Relaxed structures: In0.9375Ga0.0625As/GaAs0.0625Sb0.9375 on Al0.1875Ga0.8125Sb(001)

Each layer is strained to the substrate's lattice, and an alloy is one quasirandom cell.

Bulk In0.9375Ga0.0625As, strained in its (001) plane (In0.9375Ga0.0625As), relaxed in r2SCAN+rVV10:
{"group": "P-4m2", "cell": {"a": 8.655, "c": 11.984}, "sites": [["As", "4j", 0, 0.25, 0.3751], ["As", "4j", 0, 0.2511, 0.8724], ["As", "4k", 0.2499, 0.5, 0.1248], ["As", "4k", 0.2615, 0.5, 0.6177], ["Ga", "1c", 0.5, 0.5, 0.5], ["In", "1a", 0, 0, 0], ["In", "1b", 0.5, 0.5, 0], ["In", "1d", 0, 0, 0.5], ["In", "2g", 0, 0.5, 0.5], ["In", "2g", 0, 0.5, 0.9992], ["In", "8l", 0.2522, 0.2524, 0.7476]]}

Bulk GaAs0.0625Sb0.9375, strained in its (001) plane (GaAs0.0625Sb0.9375), relaxed in r2SCAN+rVV10:
{"group": "Pmm2", "cell": {"a": 8.655, "b": 8.655, "c": 12.093}, "sites": [["As", "1a", 0, 0, 0.1876], ["Ga", "2e", 0.2388, 0, 0.0692], ["Ga", "2e", 0.25, 0, 0.5622], ["Ga", "2f", 0.2483, 0.5, 0.5606], ["Ga", "2f", 0.2496, 0.5, 0.0623], ["Ga", "2g", 0, 0.239, 0.3058], ["Ga", "2g", 0, 0.25, 0.8126], ["Ga", "2h", 0.5, 0.2479, 0.8146], ["Ga", "2h", 0.5, 0.2495, 0.3126], ["Sb", "1a", 0, 0, 0.6874], ["Sb", "1b", 0, 0.5, 0.1874], ["Sb", "1b", 0, 0.5, 0.6875], ["Sb", "1c", 0.5, 0, 0.1875], ["Sb", "1c", 0.5, 0, 0.6874], ["Sb", "1d", 0.5, 0.5, 0.1875], ["Sb", "1d", 0.5, 0.5, 0.6878], ["Sb", "4i", 0.248, 0.248, 0.9397], ["Sb", "4i", 0.248, 0.2481, 0.4353]]}

A superlattice of the two layers (26 As, 25 Ga, 23 In and 22 Sb atoms), relaxed in r2SCAN:
96
Lattice="8.655 0 0 0 8.655 0 0 0 36.1216" pbc="T T T"
In 0.028 4.323 0.711
In 4.3 4.323 0.711
In 0.002 0.006 0.753
In 4.325 0.006 0.753
As 6.491 4.322 2.199
As 2.164 0.014 2.269
As 6.491 0.005 2.251
As 2.164 4.313 2.263
In 6.491 6.48 3.735
In 2.164 2.165 3.805
In 6.491 2.174 3.755
In 2.164 6.49 3.754
As 4.333 6.487 5.247
As 8.649 6.487 5.247
As 4.352 2.167 5.297
As 8.631 2.167 5.297
In 4.353 4.351 6.788
In 8.63 4.351 6.788
In 4.354 8.632 6.783
In 8.628 8.632 6.783
As 2.164 -0.001 8.251
As 2.164 4.328 8.252
As 6.491 4.429 8.344
As 6.491 8.553 8.343
In 2.164 2.166 9.755
In 6.491 2.164 9.75
In 2.164 6.489 9.753
Ga 6.491 6.49 9.75
As 4.432 6.487 11.159
As 8.55 6.487 11.159
As 4.332 2.167 11.251
As 8.65 2.167 11.251
In 4.361 4.352 12.728
In 8.621 4.352 12.728
In 4.352 8.63 12.712
In 8.631 8.63 12.712
As 2.164 4.35 14.194
As 2.164 8.633 14.19
As 6.491 8.651 14.249
As 6.491 4.331 14.296
In 2.164 2.163 15.685
In 2.164 6.492 15.727
In 6.491 2.139 15.777
In 6.491 6.516 15.788
As 0.036 2.146 17.261
As 4.292 2.146 17.261
As 0.028 6.509 17.28
As 4.3 6.509 17.28
Ga 0.015 4.324 18.534
Ga 4.313 4.324 18.534
Ga 0.097 0.004 18.616
Ga 4.23 0.004 18.616
As 2.164 0.002 20.041
Sb 6.491 0.003 20.037
Sb 6.491 4.324 20.032
Sb 2.164 4.326 20.052
Ga 2.164 2.066 21.472
Ga 6.491 2.16 21.546
Ga 6.491 6.494 21.541
Ga 2.164 6.59 21.47
Sb 0.015 2.146 23.033
Sb 4.313 2.146 23.033
Sb 0.014 6.509 23.031
Sb 4.313 6.509 23.031
Ga 0.012 4.328 24.541
Ga 4.315 4.328 24.541
Ga 4.329 0 24.569
Ga 8.654 0 24.569
Sb 2.164 0 26.08
Sb 6.491 0 26.083
Sb 2.164 4.328 26.073
Sb 6.491 4.328 26.082
Ga 6.491 2.147 27.618
Ga 2.164 2.166 27.59
Ga 2.164 6.489 27.59
Ga 6.491 6.508 27.618
Sb 0.018 2.149 29.127
Sb 4.31 2.149 29.127
Sb 0.018 6.506 29.127
Sb 4.31 6.506 29.127
Ga 0.002 4.328 30.614
Ga 4.326 4.328 30.614
Ga 0.096 -0.001 30.689
Ga 4.231 -0.001 30.689
As 2.164 -0.001 32.114
Sb 2.164 4.329 32.12
Sb 6.491 4.328 32.128
Sb 6.491 8.653 32.12
Ga 2.164 2.064 33.546
Ga 2.164 6.592 33.549
Ga 6.491 2.156 33.638
Ga 6.491 6.499 33.643
Sb 0.024 2.142 35.099
Sb 4.303 2.142 35.099
Sb 0.026 6.514 35.107
Sb 4.302 6.514 35.107
